Relaxed surfaces of Sr8SiTi7O24 (R-3)

Miller indices refer to the conventional cell with roughly a = 11.0 Å, c = 13.4 Å. A slab's termination, or an adsorbate's site, needn't be the most stable one. Unless it was free, the lattice is the bulk crystal's, which may come from another functional.

A (10-11) slab (48 O, 2 Si, 16 Sr and 14 Ti atoms), relaxed in r2SCAN with the first 40 atoms held:
80
Lattice="7.753 0 0 -0.0029 7.753 0 0 0 29.0376" pbc="T T F"
O 1.839 0.013 11.636
O 3.89 1.926 11.579
O 5.82 3.892 11.58
O 0.011 5.908 11.636
O 7.733 1.839 11.669
O 1.924 3.856 11.724
Ti 3.872 3.874 11.652
Ti 7.749 3.874 11.652
O 3.854 5.821 11.725
O 5.905 7.734 11.668
Ti 3.871 7.75 11.652
Si 7.747 7.75 11.652
O 0.01 7.733 13.494
O 3.855 0.069 13.581
Sr 1.915 1.915 13.571
Sr 5.837 1.913 13.566
O 3.945 3.797 13.585
O 7.675 3.89 13.581
Sr 1.908 5.838 13.568
Sr 5.831 5.835 13.564
O 5.82 0.068 15.512
O 0.067 1.924 15.511
O 1.927 3.946 15.453
Ti 3.871 3.872 15.529
Ti 7.747 3.872 15.529
O 3.946 5.816 15.455
O 7.674 5.82 15.547
O 1.921 7.676 15.546
Ti 3.869 7.749 15.529
Ti 7.746 7.749 15.529
O 3.796 1.928 15.603
O 5.815 3.798 15.604
Sr 1.91 1.909 17.493
Sr 5.833 1.907 17.489
O 0.066 3.854 17.476
O 3.796 3.947 17.473
Sr 1.904 5.832 17.491
Sr 5.826 5.829 17.486
O 3.886 7.676 17.476
O 7.731 0.011 17.563
O 1.969 3.924 7.689
O 3.922 5.86 7.691
O 1.966 0.029 7.838
O 5.861 0.045 7.822
O 0.044 1.965 7.809
O 3.903 1.975 7.79
Ti 3.808 3.834 7.835
O 5.86 3.905 7.79
O 0.026 5.862 7.849
Ti 7.712 3.821 7.857
Ti 3.828 7.693 7.854
Ti 7.703 7.711 7.966
Sr 1.921 1.91 9.637
Sr 5.802 1.921 9.627
Sr 1.909 5.814 9.632
Sr 5.806 5.802 9.62
O 0.068 3.866 9.706
O 3.817 3.944 9.685
O 3.894 7.693 9.706
O 7.745 0.024 9.839
O 1.84 0.003 19.388
O 7.738 1.845 19.412
O 3.876 1.923 19.378
O 5.817 3.88 19.378
O 7.749 5.902 19.387
O 5.893 7.742 19.411
Si 7.743 7.748 19.408
O 1.921 3.864 19.488
Ti 3.867 3.874 19.488
Ti 7.747 3.863 19.456
O 3.86 5.819 19.488
Ti 3.877 7.746 19.456
Sr 1.906 1.887 21.158
Sr 5.833 1.908 21.16
Sr 5.854 5.834 21.157
Sr 1.88 5.861 21.155
O 0 7.738 21.198
O 3.854 0.038 21.363
O 3.92 3.82 21.376
O 7.703 3.888 21.363

A (10-11) slab (48 O, 2 Si, 16 Sr and 14 Ti atoms), relaxed in r2SCAN with the first 40 atoms held:
80
Lattice="7.753 0 0 -0.0029 7.753 0 0 0 29.1369" pbc="T T F"
O 5.82 0.068 11.632
O 0.067 1.924 11.631
O 1.927 3.946 11.574
Ti 3.871 3.872 11.649
Ti 7.747 3.872 11.649
O 3.946 5.816 11.575
Ti 3.869 7.749 11.649
Ti 7.746 7.749 11.649
O 3.796 1.928 11.723
O 5.815 3.798 11.725
O 7.674 5.82 11.667
O 1.921 7.676 11.666
Sr 1.91 1.909 13.614
Sr 5.833 1.907 13.61
O 0.066 3.854 13.597
O 3.796 3.947 13.593
Sr 1.904 5.832 13.612
Sr 5.826 5.829 13.607
O 3.886 7.676 13.597
O 7.731 0.011 13.684
O 1.836 0.011 15.509
O 7.73 1.836 15.542
O 3.887 1.923 15.453
Ti 3.869 3.871 15.526
O 5.817 3.889 15.454
Ti 7.746 3.871 15.526
O 0.008 5.905 15.509
Ti 3.868 7.747 15.526
O 5.902 7.731 15.542
Si 7.744 7.747 15.526
O 1.921 3.853 15.598
O 3.851 5.818 15.599
Sr 1.912 1.913 17.445
Sr 5.834 1.91 17.44
Sr 1.905 5.835 17.442
Sr 5.828 5.832 17.438
O 0.007 7.73 17.368
O 3.852 0.066 17.455
O 3.942 3.794 17.458
O 7.672 3.887 17.455
O 3.864 1.82 7.613
O 1.992 3.819 7.744
O 5.82 3.823 7.677
O 3.87 5.822 7.712
O 1.731 7.704 7.732
Ti 3.62 0.033 7.795
Ti 3.84 3.925 7.8
Ti 7.716 3.942 7.832
O 0.066 5.727 7.83
O 6.135 7.705 7.812
O 0.074 1.845 7.913
Si 0.007 0.173 8.03
Sr 5.792 1.927 9.499
Sr 5.822 5.872 9.496
O 3.799 0.04 9.619
O 3.92 3.806 9.64
Sr 1.888 5.797 9.633
Sr 1.905 2.005 9.658
O 7.704 3.871 9.696
O 0.097 7.706 9.709
O 5.809 0.009 19.399
O 0.009 1.931 19.399
O 1.929 3.885 19.385
O 3.884 5.81 19.385
O 7.729 5.81 19.429
O 1.928 7.731 19.429
Ti 7.745 7.746 19.435
O 3.853 1.93 19.493
Ti 3.873 3.868 19.461
O 5.809 3.854 19.492
Ti 7.743 3.873 19.47
Ti 3.866 7.75 19.471
Sr 1.921 1.946 21.189
Sr 5.819 1.921 21.19
Sr 1.941 5.797 21.187
Sr 5.794 5.817 21.188
O 7.728 0.013 21.351
O 0.036 3.852 21.388
O 3.826 3.913 21.389
O 3.887 7.703 21.388
